Relaxed structures: P-1 CaGe2O5(10-1) on I41/amd TiO2(101)

1 cell of CaGe2O5(10-1) on 2 of TiO2(101), with [010] along [1-1-1]; the film is strained by +3.1% and −3.8% in the plane and +1.1% along its normal. The learned potential PET-MAD placed the film on the substrate, for up to three pairs of terminations. DFT then relaxed up to 6 Å on each side of the interface, with the rest of the substrate held and the rest of the film rigid, and the same atoms of each slab alone.

The interface (8 Ca, 16 Ge, 88 O and 24 Ti atoms), relaxed in r2SCAN+rVV10:
136
Lattice="1.8927 5.1208 0 -7.5706 0 0 0 0 53.76" pbc="T T F"
O -3.79 0.949 7.256
O -0.004 0.949 7.256
O -5.68 3.062 7.889
O -1.895 3.062 7.889
Ti -3.789 2.561 8.111
Ti -0.004 2.561 8.111
O -3.788 4.516 8.66
O -0.003 4.516 8.66
Ti -5.687 4.893 8.678
Ti -1.901 4.893 8.678
O -3.787 1.625 9.62
O -0.002 1.625 9.62
O -5.679 4.502 10.717
O -1.894 4.502 10.717
Ti -3.781 1.137 11.514
Ti 0.004 1.137 11.514
O -5.678 1.54 11.64
O -1.893 1.54 11.64
O -3.785 3.019 12.196
O 0 3.019 12.196
Ti -5.678 3.386 12.342
Ti -1.893 3.386 12.342
O -3.785 0.108 13.075
O 0 0.108 13.075
O -5.678 3.053 14.246
O -1.893 3.053 14.246
Ti -5.678 4.897 14.98
Ti -1.893 4.897 14.98
O -5.678 0.143 15.126
O -1.893 0.143 15.126
O -3.785 1.62 15.713
O 0 1.62 15.713
Ti -5.678 1.986 15.859
Ti -1.893 1.986 15.859
O -5.678 3.83 16.592
O -1.893 3.83 16.592
O -5.678 1.654 17.764
O -1.893 1.654 17.764
Ti -5.678 3.498 18.497
Ti -1.893 3.498 18.497
O -3.785 3.865 18.643
O 0 3.865 18.643
O -3.785 0.221 19.23
O 0 0.221 19.23
Ti -5.678 0.588 19.376
Ti -1.893 0.588 19.376
O -5.678 2.431 20.11
O -1.893 2.431 20.11
O -5.678 0.255 21.281
O -1.893 0.255 21.281
Ti -5.678 2.099 22.014
Ti -1.893 2.099 22.014
O -3.788 2.458 22.154
O 0.005 2.462 22.154
O -1.891 3.945 22.648
O -5.682 3.93 22.809
Ti 0.003 4.342 22.814
Ti -3.765 4.309 22.91
O -5.663 0.998 23.622
O -1.901 1.006 23.637
O -0.223 3.947 24.716
O -3.614 3.906 24.804
O -0.014 1.072 25.507
Ti -5.638 0.606 25.56
Ti -1.859 0.635 25.634
O -3.741 1.047 25.744
Ti -0.005 2.927 26.139
O -5.707 2.469 26.307
Ti -3.819 2.89 26.52
O -1.793 2.428 26.676
O 0.342 4.523 27.043
O -4.078 4.729 27.085
O -3.995 2.479 28.318
O -1.582 5.064 28.688
Ca -5.666 4.241 28.803
Ca -1.981 3.029 29.34
Ge -4.546 1.055 29.423
O -5.945 2.124 29.825
O -3.738 4.61 30.053
O -0.711 1.228 30.539
O -0.021 3.851 30.491
O -3.506 1.404 30.909
Ge -2.094 0.345 31.181
Ge 0.709 2.383 31.43
Ge -4.014 4.44 31.766
O -5.428 3.489 32.212
O -6.131 0.933 32.405
O -2.618 3.641 32.438
O -2.253 0.187 32.919
O -0.288 2.593 32.934
Ca -4.068 1.86 33.384
Ge -1.256 3.849 33.803
Ca -0.337 0.718 34.223
O -2.258 5.085 34.641
O -2.106 2.367 34.699
O -5.878 1.671 35.169
O 0.097 4.099 35.232
O -4.666 4.211 35.343
Ge -6.062 3.265 35.857
Ge -5.14 0.215 36.144
Ge -2.326 2.29 36.435
O -3.724 1.346 36.949
O -0.913 1.456 37.058
O -2.507 3.884 37.121
O -6.127 0.472 37.648
O -6.282 3.186 37.593
Ca -0.48 4.837 38.066
Ge 0.441 1.711 38.484
Ca -4.316 3.707 38.9
O -0.558 2.954 39.318
O -0.406 0.235 39.376
O -2.286 4.66 39.846
O -5.774 1.967 39.908
O -2.966 2.08 40.019
Ge -4.363 1.133 40.533
Ge -1.548 3.204 40.821
Ge -0.626 0.159 41.111
O -4.898 4.384 41.684
O -0.134 4.366 41.666
O -0.752 1.756 41.792
O -4.624 1.03 42.246
O -2.565 3.341 42.32
Ca -6.307 2.678 42.628
Ge -3.583 4.631 43.094
Ca -2.612 1.362 43.818
O -6.611 0.82 43.865
O -4.474 3.279 44.115
O -2.35 4.923 44.399
O -0.689 2.403 45.038
Ge -6.889 1.358 45.522
Ge -1.445 3.978 45.617
O -0.192 5.099 45.748
Ge -4.51 3.506 45.884
O -5.648 2.274 46.373
O -2.855 3.217 46.448
O -5.061 5.044 46.503

The strained slab of P-1 CaGe2O5(10-1) alone (8 Ca, 16 Ge and 40 O atoms), relaxed in r2SCAN+rVV10:
64
Lattice="1.8927 5.1208 0 -7.5706 0 0 0 0 32" pbc="T T F"
O -4.069 2.594 6.882
O -1.739 5.015 7.012
Ca -5.563 4.084 7.596
Ge -4.455 1.162 7.845
Ca -2.103 3.088 7.943
O -5.953 2.054 8.463
O -3.698 4.592 8.699
O -0.038 3.844 9.068
O -0.675 1.191 9.176
O -3.446 1.351 9.392
Ge -2.066 0.324 9.807
Ge 0.699 2.344 10.037
Ge -3.995 4.448 10.395
O -5.433 3.499 10.8
O -6.119 0.929 11.055
O -2.631 3.607 11.084
O -2.279 0.19 11.535
O -0.286 2.593 11.548
Ca -4.082 1.862 12.008
Ge -1.265 3.838 12.426
Ca -0.339 0.711 12.847
O -2.108 2.36 13.323
O -2.26 5.079 13.266
O -5.88 1.665 13.793
O 0.095 4.093 13.856
O -4.668 4.205 13.967
Ge -6.064 3.259 14.481
Ge -5.143 0.209 14.768
Ge -2.328 2.284 15.059
O -3.726 1.339 15.574
O -0.915 1.449 15.683
O -2.51 3.878 15.745
O -6.284 3.18 16.217
O -6.13 0.466 16.272
Ca -0.482 4.83 16.69
Ge 0.439 1.704 17.108
Ca -4.318 3.7 17.524
O -0.561 2.947 17.942
O -0.409 0.229 18
O -5.777 1.961 18.533
O -2.288 4.654 18.47
O -2.969 2.073 18.643
Ge -4.365 1.127 19.158
Ge -1.551 3.198 19.445
Ge -0.629 0.152 19.736
O -4.9 4.377 20.308
O -0.136 4.359 20.29
O -0.754 1.75 20.416
O -4.626 1.024 20.87
O -2.568 3.334 20.945
Ca -6.309 2.672 21.252
Ge -3.586 4.625 21.718
Ca -2.614 1.355 22.442
O -6.613 0.814 22.489
O -4.476 3.273 22.739
O -2.352 4.916 23.023
O -0.691 2.396 23.662
Ge -6.891 1.351 24.146
Ge -1.448 3.972 24.241
O -0.194 5.093 24.372
Ge -4.512 3.499 24.508
O -5.65 2.268 24.997
O -2.857 3.21 25.072
O -5.064 5.038 25.127

The interface (8 Ca, 16 Ge, 88 O and 24 Ti atoms), relaxed in r2SCAN+rVV10:
136
Lattice="1.8927 5.1208 0 -7.5706 0 0 0 0 53.76" pbc="T T F"
O -3.79 0.949 7.399
O -0.004 0.949 7.399
O -5.68 3.062 8.032
O -1.895 3.062 8.032
Ti -3.789 2.561 8.254
Ti -0.004 2.561 8.254
O -3.788 4.516 8.803
O -0.003 4.516 8.803
Ti -5.687 4.893 8.822
Ti -1.901 4.893 8.822
O -3.787 1.625 9.763
O -0.002 1.625 9.763
O -5.679 4.502 10.86
O -1.894 4.502 10.86
Ti -3.781 1.137 11.658
Ti 0.004 1.137 11.658
O -5.678 1.54 11.784
O -1.893 1.54 11.784
O -3.785 3.019 12.339
O 0 3.019 12.339
Ti -5.678 3.386 12.485
Ti -1.893 3.386 12.485
O -3.785 0.108 13.218
O 0 0.108 13.218
O -5.678 3.053 14.39
O -1.893 3.053 14.39
Ti -5.678 4.897 15.123
Ti -1.893 4.897 15.123
O -5.678 0.143 15.269
O -1.893 0.143 15.269
O -3.785 1.62 15.856
O 0 1.62 15.856
Ti -5.678 1.986 16.002
Ti -1.893 1.986 16.002
O -5.678 3.83 16.736
O -1.893 3.83 16.736
O -5.678 1.654 17.907
O -1.893 1.654 17.907
Ti -5.678 3.498 18.64
Ti -1.893 3.498 18.64
O -3.785 3.865 18.786
O 0 3.865 18.786
O -3.785 0.221 19.374
O 0 0.221 19.374
Ti -5.678 0.588 19.52
Ti -1.893 0.588 19.52
O -5.678 2.431 20.253
O -1.893 2.431 20.253
O -5.678 0.255 21.424
O -1.893 0.255 21.424
Ti -5.678 2.099 22.158
Ti -1.893 2.099 22.158
O -3.798 2.483 22.307
O -0.006 2.487 22.335
O -1.892 3.944 22.89
O -5.681 3.922 23.009
Ti -3.782 4.283 23.062
Ti -0.017 4.313 23.12
O -5.734 1.022 23.695
O -1.969 1.053 23.766
O -3.576 4.05 25.006
O -0.082 4.094 25.071
Ti -5.618 0.931 25.534
O -0.097 1.348 25.555
Ti -1.912 0.778 25.654
O -3.778 1.248 25.741
O -5.652 2.704 26.309
Ti -3.803 3.16 26.689
O -1.902 2.441 26.803
Ti -0.016 2.823 26.761
O -6.256 0.02 27.052
O 0.019 4.681 27.526
O -2.991 4.051 28.294
O -4.179 1.819 28.385
O 0.471 1.999 28.403
Ge -5.67 0.821 28.607
Ge 0.062 4.731 29.281
Ge -2.751 2.787 29.453
O -1.95 1.261 29.928
O 1.47 4.019 30.04
O -1.26 3.849 30.096
O -5.85 0.533 30.375
O -3.76 2.961 30.845
Ca 0.074 2.2 30.988
Ge -4.854 4.251 31.463
Ca -3.933 0.973 31.855
O -0.156 0.367 32.294
O -5.684 2.74 32.358
O -1.954 2.001 32.817
O -3.481 4.533 32.892
O -0.68 4.52 33.016
Ge -2.106 3.6 33.508
Ge -1.193 0.566 33.795
Ge -5.949 2.641 34.086
O 0.224 1.697 34.601
O -4.536 1.807 34.71
O 1.44 4.235 34.772
O -2.334 3.537 35.244
O -2.18 0.823 35.299
Ca -5.995 0.067 35.718
Ge -3.182 2.061 36.136
Ca -0.368 4.058 36.551
O -4.03 0.586 37.027
O -4.181 3.305 36.97
O 1.662 5.011 37.497
O -1.827 2.318 37.56
O -6.59 2.43 37.671
Ge -0.415 1.484 38.185
Ge -5.172 3.555 38.472
Ge -4.25 0.509 38.763
O -3.755 4.686 39.278
O -4.431 2.103 39.449
O -0.944 4.795 39.386
O -0.635 1.405 39.921
O -6.159 3.812 39.976
Ca -2.403 3.056 40.394
Ge 0.41 5.05 40.812
Ca -6.234 1.905 41.239
O -2.465 1.175 41.688
O -0.467 3.582 41.704
O -0.121 0.163 42.159
O -4.198 2.84 42.186
O -4.887 0.269 42.45
Ge -4.436 4.441 42.848
Ge -3.44 1.427 43.204
Ge -0.671 3.447 43.434
O 0.706 2.413 43.842
O -2.067 2.587 44.064
O -0.805 5.05 44.168
O -4.738 4.289 44.546
O -4.352 1.712 44.781
Ca -0.648 0.69 45.319
Ge -5.854 2.615 45.395
Ca -2.858 4.796 45.627
O 0.869 3.878 46.217
O -6.235 1.181 46.362

The strained slab of P-1 CaGe2O5(10-1) alone (8 Ca, 16 Ge and 40 O atoms), relaxed in r2SCAN+rVV10:
64
Lattice="1.8927 5.1208 0 -7.5706 0 0 0 0 32" pbc="T T F"
O 0.127 0.545 6.942
O -3.355 3.823 6.88
O -4.642 1.468 7.009
Ge -5.788 0.245 7.497
O -0.637 3.768 7.614
Ge 0.608 4.897 7.76
Ge -3.41 2.39 7.865
O -2.035 1.351 8.344
O -6.056 3.958 8.976
O -5.82 0.47 9.267
Ca -0.104 2.381 9.544
O -3.695 2.928 9.519
Ge -4.829 4.245 10.288
Ca -4.017 1.081 10.773
O -0.163 0.417 11.06
O -5.691 2.729 11.128
O -1.992 1.989 11.582
O -3.515 4.475 11.699
O -0.715 4.509 11.719
Ge -2.104 3.579 12.272
Ge -1.195 0.561 12.553
Ge -5.951 2.636 12.844
O 0.222 1.691 13.358
O -4.538 1.801 13.467
O 1.438 4.229 13.529
O -2.336 3.531 14.002
O -2.182 0.817 14.057
Ca -5.997 0.061 14.475
Ge -3.184 2.056 14.893
Ca -0.37 4.052 15.309
O -4.183 3.299 15.727
O -4.032 0.58 15.785
O -1.829 2.312 16.317
O 1.66 5.005 16.255
O -6.591 2.425 16.428
Ge -0.417 1.478 16.942
Ge -5.174 3.55 17.23
Ge -4.252 0.504 17.52
O -3.757 4.68 18.035
O -0.946 4.79 18.144
O -4.433 2.098 18.206
O -0.637 1.4 18.679
O -6.161 3.806 18.734
Ca -2.405 3.05 19.152
Ge 0.408 5.045 19.57
Ca -6.236 1.899 19.997
O -2.467 1.169 20.445
O -0.469 3.576 20.462
O -0.123 0.157 20.916
O -4.2 2.834 20.943
O -4.889 0.263 21.207
Ge -4.438 4.435 21.605
Ge -3.442 1.422 21.962
Ge -0.673 3.442 22.192
O 0.704 2.407 22.599
O -2.069 2.581 22.822
O -0.807 5.044 22.925
O -4.74 4.283 23.304
O -4.354 1.706 23.539
Ca -0.65 0.684 24.077
Ge -5.856 2.609 24.153
Ca -2.86 4.79 24.384
O 0.867 3.872 24.975
O -6.237 1.175 25.12
